Relaxed structures: I4/mmm TiAl3(101) on C2/c Y2SiO5(11-1)

4 cells of TiAl3(101) on 1 of Y2SiO5(11-1), with [010] along [1-10]; the film is strained by +4.3% and +1.8% in the plane and −1.6% along its normal. The learned potential PET-MAD placed the film on the substrate, for up to three pairs of terminations. DFT then relaxed up to 6 Å on each side of the interface, with the rest of the substrate held and the rest of the film rigid, and the same atoms of each slab alone.

The interface (48 Al, 80 O, 16 Si, 16 Ti and 32 Y atoms), relaxed in r2SCAN+rVV10:
192
Lattice="7.9476 0 0 -0.1044 9.5448 0 0 0 50.4" pbc="T T F"
O 3.548 8.671 7.429
O 0.922 3.661 7.601
Y 4.084 6.621 7.748
O 2.619 1.518 8.204
O 5.452 4.922 8.221
Y 1.409 8.827 8.292
Si 1.235 2.329 8.45
O 0.156 1.09 8.528
O 2.191 6.558 8.632
Y 4.394 0.55 9.006
Y 0.463 5.214 9.062
O 7.532 7.509 9.063
O 5.329 2.5 9.572
Si 5.303 4.134 9.626
O 4.872 7.447 9.578
O 1.173 2.959 9.993
Si 6.354 7.928 10.114
O 2.545 8.983 10.126
O 6.093 9.52 10.338
O 6.704 4.426 10.482
O 3.997 4.655 10.468
Y 7.222 1.972 10.889
Y 3.17 6.748 10.986
O 1.357 5.557 11.147
Si 2.288 0.057 11.611
O 6.557 7.28 11.59
Y 2.388 3.555 11.729
O 0.717 0.311 11.778
O 3.171 1.407 11.777
Y 7.481 5.396 12.396
O 2.825 8.429 12.537
O 0.404 3.325 12.661
O 6.283 1.477 12.896
O 3.729 5.921 13.06
Y 7.011 8.903 13.139
O 3.505 3.375 13.744
O 5.938 4.474 13.748
Y 4.277 1.236 13.773
O 0.182 7.056 13.854
Si 4.364 4.738 13.986
O 5.174 8.804 14.35
Y 7.342 2.803 14.542
Y 3.345 7.6 14.598
O 2.602 0.195 14.905
O 7.853 0.328 15.067
O 0.321 4.816 15.255
Si 0.208 6.441 15.362
O 4.047 5.287 15.503
O 5.449 1.877 15.621
Si 1.341 0.723 15.762
O 1.228 2.347 15.87
O 1.644 6.836 16.058
O 6.895 6.968 16.219
Y 6.048 9.109 16.526
Y 2.155 4.36 16.582
O 4.218 7.904 16.774
Si 5.132 2.426 17.138
O 1.367 0.107 17.27
O 3.558 2.689 17.377
O 5.992 3.788 17.381
Y 5.219 5.928 17.351
Y 2.381 7.805 17.985
O 5.768 1.242 18.064
O 3.214 5.686 18.228
O 1.163 3.862 18.487
Y 1.995 1.744 18.73
O 6.556 8.306 18.651
O 6.333 5.761 19.335
O 0.818 6.859 19.339
Y 7.105 3.621 19.364
O 3.01 9.441 19.445
Si 7.192 7.123 19.577
O 0.159 1.645 19.941
Y 2.222 5.189 20.133
Y 6.276 0.44 20.189
O 5.43 2.58 20.496
O 2.732 2.713 20.658
O 3.148 7.202 20.846
Si 3.036 8.826 20.953
O 6.875 7.672 21.094
O 0.329 4.262 21.212
Si 4.168 3.108 21.353
O 4.056 4.732 21.461
O 4.472 9.221 21.649
O 1.775 9.353 21.81
Y 1.032 1.949 22.117
Y 4.982 6.745 22.173
O 7.15 0.744 22.365
Si 0.012 4.811 22.729
O 4.194 2.493 22.861
Y 0.099 8.313 22.942
O 6.386 5.075 22.967
O 0.871 6.173 22.971
Y 5.313 0.645 23.576
O 0.648 3.628 23.655
O 6.041 8.072 23.819
O 4.003 6.247 24.103
O 1.542 1.082 24.241
Y 4.868 4.134 24.358
O 1.269 8.062 24.831
O 6.025 2.27 25.009
Y 1.975 5.949 24.974
O 3.664 9.255 24.987
Si 2.067 9.427 25.158
O 3.016 4.043 25.486
Y 1.162 2.772 25.721
Y 5.09 7.55 25.739
O 5.613 5.119 26.319
O 0.372 4.926 26.419
O 6.084 0.062 26.495
Si 6.059 1.693 26.535
O 1.777 0.298 26.687
O 3.146 6.633 26.827
O 6.905 7.159 27.086
O 7.502 2.069 27.194
Si 6.992 5.534 27.168
O 4.795 2.264 27.359
O 2.199 2.918 27.666
Y 3.882 4.28 27.694
Y 7.763 9.136 27.881
Y 3.207 0.974 28.336
Si 2.876 7.189 28.329
O 6.846 4.92 28.679
O 1.323 7.514 28.657
O 3.909 8.396 28.68
Y 0.5 3.273 28.968
O 1.105 0.856 29.269
O 3.505 5.988 29.285
Al 4.599 7.295 30.439
Al 0.769 7.182 30.456
Al 6.344 2.3 30.643
Al 2.978 2.651 30.775
Ti 6.701 5.253 30.989
Ti 0.808 0.627 31.124
Ti 2.679 5.291 31.213
Ti 4.63 0.547 31.398
Al 6.663 8.119 31.84
Al 0.647 3.281 32.061
Al 2.651 8.08 32.107
Al 4.77 3.356 32.335
Al 0.675 5.969 32.943
Al 4.692 6.025 32.879
Al 6.699 1.191 33.025
Al 2.695 1.233 33.062
Al 2.65 4.054 33.797
Al 6.725 4.083 33.846
Al 0.632 8.816 33.803
Al 4.64 8.812 33.837
Ti 2.666 6.811 34.636
Ti 6.645 6.835 34.605
Ti 4.708 2.031 34.727
Ti 0.718 2.054 34.676
Al 6.725 0.026 35.544
Al 0.713 4.838 35.541
Al 4.682 4.821 35.504
Al 2.733 0.022 35.552
Al 2.713 2.811 36.376
Al 6.687 2.811 36.376
Al 0.674 7.584 36.376
Al 4.648 7.584 36.376
Al 0.748 0.827 37.223
Al 4.722 0.827 37.223
Al 2.683 5.599 37.223
Al 6.656 5.599 37.223
Ti 0.718 3.605 38.089
Ti 4.692 3.605 38.089
Ti 2.653 8.377 38.089
Ti 6.626 8.377 38.089
Al 2.734 1.576 38.937
Al 6.708 1.576 38.937
Al 0.695 6.348 38.937
Al 4.669 6.348 38.937
Al 2.701 4.383 39.78
Al 6.674 4.383 39.78
Al 0.661 9.155 39.78
Al 4.635 9.155 39.78
Al 0.735 2.386 40.572
Al 4.709 2.386 40.572
Al 2.67 7.159 40.572
Al 6.644 7.159 40.572
Ti 2.746 0.351 41.542
Ti 6.72 0.351 41.542
Ti 0.707 5.123 41.542
Ti 4.681 5.123 41.542
Al 2.724 3.214 42.331
Al 6.698 3.214 42.331
Al 0.685 7.987 42.331
Al 4.659 7.987 42.331
Al 0.746 1.58 43.056
Al 4.72 1.58 43.056
Al 2.681 6.353 43.056
Al 6.655 6.353 43.056

The strained slab of I4/mmm TiAl3(101) alone (48 Al and 16 Ti atoms), relaxed in r2SCAN+rVV10:
64
Lattice="7.9476 0 0 -0.1044 9.5448 0 0 0 25.6" pbc="T T F"
Al 2.47 2.21 6.53
Al 6.444 2.208 6.528
Al 0.43 6.981 6.529
Al 4.405 6.981 6.529
Ti 0.497 0.33 7.236
Ti 4.471 0.33 7.235
Ti 2.432 5.102 7.235
Ti 6.406 5.102 7.236
Al 0.475 3.104 8.05
Al 4.45 3.104 8.05
Al 2.41 7.876 8.05
Al 6.384 7.876 8.05
Al 2.485 0.998 8.969
Al 6.459 0.999 8.969
Al 0.446 5.771 8.969
Al 4.42 5.771 8.969
Al 2.453 3.835 9.786
Al 6.426 3.836 9.787
Al 0.413 8.608 9.787
Al 4.387 8.608 9.787
Ti 0.492 1.826 10.65
Ti 4.466 1.826 10.65
Ti 2.427 6.599 10.65
Ti 6.401 6.599 10.65
Al 0.465 4.595 11.52
Al 4.439 4.595 11.52
Al 2.4 9.367 11.52
Al 6.374 9.367 11.519
Al 2.474 2.59 12.361
Al 6.448 2.59 12.361
Al 0.435 7.362 12.361
Al 4.409 7.362 12.361
Al 0.508 0.605 13.209
Al 4.482 0.605 13.209
Al 2.443 5.378 13.209
Al 6.417 5.378 13.209
Ti 0.478 3.383 14.075
Ti 4.452 3.383 14.075
Ti 2.413 8.156 14.075
Ti 6.387 8.156 14.075
Al 2.494 1.354 14.922
Al 6.468 1.354 14.922
Al 0.455 6.127 14.922
Al 4.429 6.127 14.922
Al 2.461 4.161 15.766
Al 6.435 4.161 15.766
Al 0.422 8.934 15.766
Al 4.396 8.934 15.766
Al 0.496 2.165 16.558
Al 4.47 2.165 16.558
Al 2.431 6.937 16.558
Al 6.404 6.937 16.558
Ti 2.506 0.129 17.527
Ti 6.48 0.129 17.527
Ti 0.467 4.902 17.527
Ti 4.441 4.902 17.527
Al 2.484 2.992 18.317
Al 6.458 2.992 18.317
Al 0.445 7.765 18.317
Al 4.419 7.765 18.317
Al 0.507 1.359 19.042
Al 4.481 1.359 19.042
Al 2.442 6.131 19.042
Al 6.416 6.131 19.042

The strained slab of I4/mmm TiAl3(101) alone (48 Al and 16 Ti atoms), relaxed in r2SCAN+rVV10:
64
Lattice="7.9476 0 0 -0.1044 9.5448 0 0 0 25.6" pbc="T T F"
Al 1.047 0.797 6.538
Al 5.021 0.791 6.539
Al 2.982 5.568 6.537
Al 6.955 5.569 6.537
Al 3.026 2.437 7.232
Al 6.996 2.437 7.233
Al 0.985 7.21 7.233
Al 4.959 7.211 7.232
Ti 1.008 4.355 8.03
Ti 4.982 4.356 8.03
Ti 2.942 9.127 8.031
Ti 6.918 9.127 8.03
Al 1.036 1.611 9.011
Al 5.01 1.611 9.011
Al 2.971 6.383 9.011
Al 6.944 6.384 9.011
Al 3.003 3.614 9.799
Al 6.976 3.614 9.799
Al 0.964 8.387 9.799
Al 4.938 8.387 9.799
Al 3.033 0.799 10.652
Al 7.007 0.799 10.652
Al 0.994 5.571 10.652
Al 4.968 5.571 10.652
Ti 1.023 2.81 11.512
Ti 4.996 2.81 11.512
Ti 2.958 7.582 11.512
Ti 6.931 7.582 11.512
Al 1.049 0.049 12.373
Al 5.022 0.049 12.373
Al 2.983 4.821 12.373
Al 6.957 4.821 12.373
Al 3.016 2.033 13.221
Al 6.99 2.033 13.221
Al 0.977 6.806 13.221
Al 4.951 6.806 13.221
Al 1.008 4.018 14.068
Al 4.982 4.018 14.068
Al 2.943 8.79 14.068
Al 6.917 8.79 14.068
Ti 1.036 1.281 14.921
Ti 5.01 1.281 14.921
Ti 2.97 6.053 14.921
Ti 6.944 6.053 14.921
Al 2.993 3.291 15.789
Al 6.967 3.291 15.789
Al 0.954 8.064 15.789
Al 4.928 8.064 15.789
Al 3.03 0.484 16.574
Al 7.003 0.484 16.574
Al 0.991 5.256 16.574
Al 4.964 5.256 16.574
Al 1.021 2.574 17.531
Al 4.995 2.574 17.531
Al 2.956 7.346 17.531
Al 6.93 7.346 17.531
Ti 2.979 4.569 18.3
Ti 6.952 4.569 18.3
Ti 0.94 9.341 18.3
Ti 4.913 9.341 18.3
Al 3.013 1.676 19.045
Al 6.986 1.676 19.045
Al 0.974 6.449 19.045
Al 4.947 6.449 19.045
